Relaxed surfaces of Na2Se2O7 (P-1)

Miller indices refer to the conventional cell with roughly a = 7.0 Å, b = 7.1 Å, c = 7.1 Å, alpha = 66.3°, beta = 82.0°, gamma = 81.1°. A slab's termination, or an adsorbate's site, needn't be the most stable one. Unless it was free, the lattice is the bulk crystal's, which may come from another functional.

A (010) slab (8 Na, 28 O and 8 Se atoms), relaxed in r2SCAN:
44
Lattice="6.9607 0 0 -0.9495 6.9913 0 0 0 25.8159" pbc="T T F"
O 4.939 2.13 7.42
O -0.42 4.388 7.443
O 2.875 4.585 7.471
Na 2.694 2.29 8.036
O 1.502 6.907 8.033
Se 6.096 3.001 8.131
Na -0.827 6.57 8.389
Se 2.59 5.795 8.484
O 0.381 2.05 8.612
O 3.909 6.425 9.184
O 5.377 3.698 9.632
O 1.758 4.846 9.816
O 3.217 2.177 10.348
O -0.174 6.511 10.78
Se 4.593 2.774 10.971
Se 1.04 5.539 11.282
O 5.68 1.642 11.363
Na 1.083 1.926 11.38
Na 4.489 6.298 11.478
O 4.386 4.001 11.996
O 0.55 4.195 12.032
O 2.186 6.393 12.04
O 0.617 1.58 13.784
O 3.741 1.774 13.82
O 4.993 6.373 13.776
Na 2.689 6.469 14.338
Na 0.084 3.849 14.436
Se 0.127 0.236 14.534
O 2.448 4.133 14.453
Se 3.534 3.001 14.845
O 0.391 6.255 15.036
O 4.911 3.598 15.468
O 6.37 0.929 16
O 2.751 2.077 16.184
O 3.269 6.341 16.632
O 0.786 3.725 17.204
Se 4.588 6.971 17.331
Na 1.044 6.196 17.427
Se 2.032 2.774 17.685
Na 5.434 3.485 17.779
O 5.677 5.859 17.783
O 5.253 1.19 18.345
O 1.587 1.387 18.373
O 3.188 3.645 18.396

A (001) slab (8 Na, 28 O and 8 Se atoms), relaxed in r2SCAN:
44
Lattice="6.9607 0 0 1.022 6.8986 0 0 0 28.9628" pbc="T T F"
O 5.287 4.882 7.34
O 6.297 2.738 8.558
Se 5.421 4.351 8.832
O 0.7 0.515 9.14
O 4.018 3.956 9.569
Na 1.862 5.088 9.682
O 6.446 5.148 9.811
Se 6.995 1.784 9.873
O 1.164 2.728 10.599
Na 3.477 2.021 10.7
O 5.758 1.437 10.872
O 3.985 6.784 11.569
Na 6.301 6.253 11.877
O 1.632 5.576 12.047
Se 2.846 6.46 12.679
O 3.262 3.032 12.779
O 5.731 4.141 12.809
Na 0.909 3.139 12.991
O 1.342 0.811 13.584
Se 4.375 3.825 13.636
O 5.154 0.787 13.788
O 3.61 5.466 13.931
O 7.149 5.625 15.032
O 4.583 3.405 15.175
Se 5.361 0.366 15.326
O 1.435 3.381 15.378
Na 1.867 1.052 15.972
O 4.006 0.051 16.153
O 6.475 1.16 16.184
Se 0.952 4.63 16.284
O 2.166 5.514 16.916
Na 4.458 4.838 17.086
O 6.774 4.306 17.394
O 3.979 2.754 18.09
Na 6.26 2.171 18.263
O 1.612 1.463 18.364
Se 2.742 2.408 19.09
O 4.313 5.942 19.152
Na 1.936 6.002 19.281
O 5.719 0.236 19.394
O 2.076 3.676 19.822
Se 5.338 6.74 20.131
O 3.44 1.454 20.405
O 5.472 6.208 21.623

A (011) slab (8 Na, 28 O and 8 Se atoms), relaxed in r2SCAN:
44
Lattice="6.9607 0 0 0.0725 7.6299 0 0 0 26.7507" pbc="T T F"
O 3.451 7.53 7.36
Na 1.201 7.553 8.01
O 5.831 0.646 8.263
Se 4.598 7.318 8.471
O 4.975 5.817 8.905
O 1.556 5.577 9.124
O 1.679 1.819 9.276
Na 6.387 2.361 9.808
O 4.066 2.936 9.945
O 3.768 0.24 10.047
Se 2.954 1.811 10.285
Se 1.061 5.425 10.649
O 6.859 4.327 10.916
O 0.318 7.024 10.887
Na 4.553 4.953 11.121
O 2.267 5.296 11.74
O 2.53 1.69 11.842
O 6.267 1.532 11.971
Se 6.438 0 12.436
O 5.135 6.785 12.575
O 4.393 3.72 13.175
Na 2.036 3.52 13.399
Na 3.002 7.504 13.351
O 0.645 7.303 13.575
O 6.864 4.238 14.176
Se 5.488 3.394 14.315
O 5.659 1.861 14.78
O 2.435 1.704 14.909
O 2.771 5.727 15.011
Na 0.485 6.07 15.63
O 5.139 6.696 15.834
O 4.72 4 15.864
Se 3.977 5.598 16.101
Se 2.012 1.582 16.466
O 1.198 3.154 16.704
O 0.9 0.457 16.805
Na 5.539 1.032 16.942
O 3.286 1.574 17.475
O 3.482 5.446 17.627
O 0.062 5.206 17.846
Se 0.439 3.705 18.28
O 6.095 2.748 18.488
Na 3.837 3.47 18.741
O 1.586 3.493 19.391

A (110) slab (12 Na, 42 O and 12 Se atoms), relaxed in r2SCAN:
66
Lattice="7.0555 0 0 -1.9117 8.8997 0 0 0 29.3692" pbc="T T F"
O 5.492 7.231 7.346
O 1.032 8.079 7.566
Na 3.286 7.608 7.824
Se -0.253 7.403 8.265
O 5.43 3.888 8.441
O 0.444 5.737 8.478
O 5.627 0.577 9.032
O 0.94 3.336 9.268
Se -0.334 4.346 9.292
Na 3.293 4.045 9.537
O 3.309 6.329 9.844
O -0.56 7.956 9.764
O 3.504 1.901 10.195
Se 4.846 1.014 10.369
Na 1.166 1.311 10.578
O -0.754 4.863 10.771
O 2.138 8.468 11.046
Se 3.001 6.909 11.331
O 5.899 1.531 11.501
Na -0.441 6.855 11.844
O 1.815 6.149 12.114
O 4.318 7.33 12.163
O 1.31 3.027 12.311
O 3.83 4.132 12.287
Na 6.108 3.553 12.682
O 1.513 0.001 13.048
Se 2.628 3.461 13.132
O 3.47 1.877 13.472
O -0.546 5.556 13.837
Na 6.242 0.111 13.896
Se 2.658 0.441 14.12
O 2.015 8.343 14.206
O 2.345 4.087 14.598
O 6.162 2.344 14.771
Se -1.206 5.99 15.249
O 4.581 6.987 15.163
O 1.998 0.875 15.532
Na 2.265 6.32 15.473
O 5.037 4.554 15.897
Se 5.879 2.97 16.237
O -0.061 6.43 16.322
Na 2.4 2.878 16.688
O 4.678 2.299 17.082
O 0.142 3.404 17.059
O 2.278 8 17.206
O 6.692 0.282 17.255
Na -0.019 8.476 17.525
O 2.608 4.9 17.868
Se 3.595 8.422 18.039
O 4.458 6.863 18.323
O 2.206 1.568 18.598
Na 0.286 5.12 18.791
Se 3.662 5.417 19
O 5.003 4.53 19.174
O 5.198 0.102 19.525
O 0.1 7.374 19.606
Na 5.215 2.386 19.832
Se 1.786 2.085 20.077
O 0.512 3.095 20.101
O 2.88 5.854 20.337
O 1.008 0.694 20.892
O 3.077 2.542 20.928
Se -0.207 7.928 21.104
Na 3.309 7.723 21.545
O -1.492 7.251 21.803
O 1.104 8.1 22.023
